Relaxed structures: amorphous Ta71Ti29 oxide

A learned potential made each cell by melting and quenching, and DFT then relaxed it at 0 K.

A cell of the glass, with its volume free (O73Ta22Ti9), relaxed in r2SCAN+rVV10:
104
Lattice="11.1804 0 0 0 11.1804 0 0 0 11.1804" pbc="T T T"
O 5.178 2.863 0.041
O 7.508 1.749 0.08
Ta 8.3 5.81 0.183
O 0.362 9.077 0.653
Ta 3.782 3.696 1.004
O 0.468 6.557 1.015
O 5.695 10.922 0.959
O 8.065 4.286 1.494
O 4.844 5.205 1.523
O 4.731 8.218 1.451
O 1.046 11.122 1.74
Ti 7.755 2.21 1.813
O 2.21 4.607 1.801
O 3.276 2.234 2.125
O 8.744 6.502 2.062
O 7.105 9.05 2.317
Ta 5.19 9.907 2.508
O 6.124 2.428 2.6
Ta 4.9 6.78 2.613
Ta 0.42 9.405 2.62
O 3.49 10.679 2.616
O 8.12 0.587 2.662
O 10.744 4.932 2.748
Ta 1.241 5.875 2.668
O 9.829 8.984 2.893
Ta 2.273 0.97 3.105
O 9.165 2.853 3.087
O 1.268 7.854 3.072
Ta 8.955 4.848 3.248
O 0.594 1.945 3.324
Ta 8.184 7.976 3.295
O 3.232 6.326 3.389
O 6.596 6.749 3.424
O 5.972 10.803 3.947
O 4.736 8.356 4.041
O 4.264 4.179 4.101
O 1.284 10.484 4.07
O 7.205 4.407 4.203
Ti 7.726 0.162 4.338
Ta 5.864 3.218 4.325
O 1.305 5.163 4.533
Ta 10.466 2.352 4.607
O 9.043 6.475 4.559
O 2.908 1.477 4.783
O 8.121 9.404 4.808
O 9.425 0.887 5.039
O 9.75 4.167 5.11
O 6.771 1.641 5.217
Ta 3.04 5.281 5.231
O 11.112 9.112 5.724
O 2.759 7.088 5.872
O 3.491 9.75 5.937
Ti 1.637 9.955 5.916
O 0.58 2.478 5.955
Ta 4.384 8.127 5.97
O 4.862 5.911 6.229
O 5.461 3.329 6.269
Ta 9.475 5.652 6.394
O 6.245 8.354 6.446
O 2.819 3.892 6.478
Ta 2.356 2.005 6.65
Ti 7.752 9.242 6.606
O 1.452 0.235 6.825
O 7.7 5.227 6.801
O 6.987 10.956 6.903
O 11.087 6.55 6.953
O 8.878 7.643 7.008
O 4.207 1.294 7.128
Ta 6.062 1.47 7.145
Ta 5.977 4.871 7.447
Ta 10.723 8.37 7.381
O 9.409 10.095 7.47
O 1.518 8.836 7.631
O 9.952 4.334 7.782
O 7.063 2.9 7.998
O 4.172 8.14 8.061
O 1.869 2.302 8.45
O 6.299 6.563 8.448
O 9.344 1.653 8.828
O 5.269 4.214 9.072
Ta 2.561 8.123 9.145
Ta 9.68 11.02 9.124
O 6.008 1.039 9.225
Ti 9.584 3.53 9.309
O 10.526 8.893 9.301
O 1.108 6.992 9.532
Ta 5.531 7.54 9.797
Ti 6.42 2.918 9.901
O 6.044 9.353 9.887
O 0.14 0.196 9.981
O 7.907 4.187 10.104
Ti 1.552 2.59 10.15
O 2.574 9.622 10.224
O 9.909 5.619 10.309
O 3.784 7.069 10.29
O 8.363 10.588 10.327
O 10.997 3.132 10.359
O 2.741 3.871 10.627
Ti 6.566 11.033 10.562
Ta 10.818 7.452 10.775
O 2.312 1.165 11.022
O 6.58 6.565 11.083
O 8.973 7.678 11.148
Ti 1.42 10.786 11.099

A cell of the glass, with its volume free (O73Ta22Ti9), relaxed in r2SCAN+rVV10:
104
Lattice="10.9164 0 0 0 10.9164 0 0 0 10.9164" pbc="T T T"
O 5.478 1.47 0.014
O 10.329 1.761 0.075
Ti 8.208 9.9 0.313
O 7.613 3.04 0.394
Ta 10.879 8.279 0.421
O 0.035 6.45 0.909
Ta 5.128 10.765 0.868
O 5.173 4.34 1.032
O 6.616 9.444 0.999
O 3.318 0.363 1.154
Ta 3.29 4.045 1.187
O 1.217 3.996 1.304
O 8.994 8.258 1.337
Ta 7.077 4.44 1.416
O 8.915 0.063 1.637
Ta 4.437 7.202 1.67
O 3.081 5.896 1.796
O 6.296 6.677 1.821
O 0.961 8.912 1.839
O 3.923 9.05 1.784
O 0.802 0.472 1.903
Ta 10.107 1.472 1.969
O 9.647 3.335 2.034
Ta 10.695 4.913 2.038
O 8.65 5.55 2.121
Ta 2.275 10.349 2.408
O 6.015 0.608 2.462
Ta 7.942 7.307 2.727
O 3.397 3.192 2.875
O 6.843 3.316 2.991
O 4.289 7.197 3.645
O 8.719 1.423 3.75
Ti 6.787 1.641 3.671
O 7.165 8.748 3.71
O 2.769 0.709 3.789
O 0.228 1.973 3.768
O 0.308 5.255 3.781
O 9.238 7.146 4.106
O 2.257 9.171 4.093
O 6.856 5.995 4.172
Ti 3.429 2.263 4.413
O 5.207 1.793 4.725
O 10.235 10.17 4.785
O 4.849 9.724 4.963
Ta 10.13 1.206 5.053
Ta 3.736 8.169 5.126
O 0.565 7.609 5.237
O 7.09 0.114 5.325
Ta 10.24 6.06 5.3
O 4.301 4.352 5.366
O 9.051 4.638 5.504
Ti 5.807 5.658 5.489
Ta 6.676 9.155 5.475
Ta 0.857 9.353 5.552
O 2.18 2.941 5.707
O 2.898 6.527 5.829
O 5.503 7.524 5.974
O 0.935 0.575 6.141
O 7.067 2.452 6.237
O 9.806 2.388 6.454
Ta 2.815 4.763 6.501
O 2.608 9.156 6.509
Ta 5.749 0.977 6.577
O 3.82 1.194 6.68
O 0.693 5.166 6.687
O 8.11 8.731 6.67
Ti 8.358 3.554 6.848
O 6.824 5.01 6.831
O 9.776 6.985 7.04
Ta 2.055 1.54 7.336
O 5.844 9.952 7.296
O 0.373 9.09 7.535
O 4.019 5.311 7.865
O 9.411 10.74 7.918
O 2.41 3.34 8.107
Ta 9.269 8.831 8.201
O 5.986 1.383 8.332
O 8.896 4.981 8.282
Ta 10.822 5.909 8.402
O 2.418 0.007 8.532
O 3.836 8.188 8.511
Ta 2.151 9.079 8.493
O 1.683 6.757 8.579
O 0.592 1.813 8.727
O 8.52 2.505 8.67
O 6.141 7.009 8.66
Ti 5.735 8.852 8.792
Ta 7.104 5.421 8.915
O 6.157 3.845 9.195
Ta 9.664 1.181 9.27
Ti 3.439 6.321 9.265
O 7.701 8.962 9.334
O 10.095 7.398 9.453
O 0.171 4.52 9.622
Ti 6.748 2.167 9.837
Ti 1.576 3.31 9.832
O 5.034 9.914 10.027
O 7.988 0.581 10.184
O 2.742 4.917 10.243
O 1.517 8.717 10.23
O 9.976 9.752 10.253
O 7.52 5.588 10.708
O 4.388 7 10.704
O 2.802 2.569 10.906

A cell of the glass, with its volume free (O73Ta22Ti9), relaxed in r2SCAN+rVV10:
104
Lattice="11.1792 0 0 0 11.1792 0 0 0 11.1792" pbc="T T T"
O 10.545 9.684 0.057
O 9.668 3.947 0.257
O 4.395 4.954 0.324
O 7.878 1.95 0.389
O 7.874 9.742 0.394
O 4.592 7.624 0.49
Ta 6.271 8.612 0.525
O 10.053 6.615 0.582
O 5.166 10.196 0.722
Ta 8.571 5.368 1.05
Ti 10.72 8.17 1.136
O 7.362 7.155 1.372
Ta 2.93 7.813 1.37
O 1.036 0.093 1.609
O 5.391 2.866 1.948
Ti 7.228 2.223 2.009
Ta 4.217 4.241 2.034
O 7.667 4.099 2.06
O 1.053 8.26 2.337
O 9.463 8.539 2.342
O 3.053 6.231 2.366
O 2.566 3.499 2.462
O 3.486 9.194 2.465
O 6.313 0.597 2.55
O 6.258 8.946 2.57
O 3.469 0.675 2.939
Ta 4.954 10.603 2.909
O 0.313 2.245 2.986
O 0.528 5.405 3.149
O 9.003 6.113 3.082
Ta 1.612 0.824 3.249
O 8.627 1.861 3.238
Ta 7.8 7.913 3.213
O 4.983 5.224 3.499
Ti 1.104 3.666 3.74
Ti 1.139 8.702 4.106
Ta 10.379 5.898 4.34
Ti 3.359 6.154 4.327
O 1.116 10.559 4.326
O 6.985 6.718 4.441
O 8.241 9.325 4.434
O 2.521 7.737 4.637
O 10.906 7.697 4.556
O 7.561 3.817 4.767
O 5.081 10.344 4.769
O 1.929 2.314 4.855
O 2.438 4.749 4.984
Ta 8.357 1.969 5.068
O 10.721 4.086 5.051
O 6.76 1.156 5.246
Ta 6.239 5.034 5.196
O 4.88 3.682 5.561
O 9.374 0.413 5.728
O 4.537 6.331 5.716
O 3.967 1.387 5.887
Ta 8.779 9.832 6.139
Ta 3.179 3.173 6.209
Ta 5.343 0.29 6.416
O 10.075 6.073 6.36
O 9.103 2.894 6.674
O 7.971 7.995 6.713
O 10.262 8.862 6.738
O 6.79 5.212 6.992
O 7.084 10.28 7.048
O 1.025 3.934 7.194
Ta 10.286 4.197 7.161
O 2.325 7.661 7.321
O 5.227 8.15 7.292
O 6.083 1.734 7.569
O 3.582 4.761 7.56
Ta 3.951 6.712 7.591
O 2.803 2.254 7.891
Ta 9.461 7.354 7.92
Ti 6.723 8.641 8.03
O 4.61 10.765 8.017
O 9.162 5.347 8.39
O 8.933 9.275 8.834
O 10.624 3.178 8.925
Ta 7.111 5.15 8.918
O 7.697 7.148 8.945
O 11.091 7.354 8.872
Ta 1.446 3.003 8.954
O 5.317 6.187 9.016
Ta 1.735 8.101 9.149
Ti 6.424 1.999 9.241
O 7.963 3.298 9.232
O 5.597 3.81 9.324
O 0.991 9.898 9.285
O 7.83 0.628 9.404
O 2.933 6.449 9.382
O 3.423 8.977 9.385
Ti 4.035 4.871 9.733
O 6.043 9.178 9.808
Ta 4.436 10.518 9.982
O 5.083 1.142 10.12
O 1.301 1.549 10.098
O 2.338 4.092 10.099
Ta 8.895 10.514 10.233
Ti 9.261 2.585 10.363
O 10.19 0.824 10.517
O 7.393 5.37 10.8
Ta 0.914 11.041 10.834
O 2.813 10.843 10.941
O 1.572 7.91 11.16
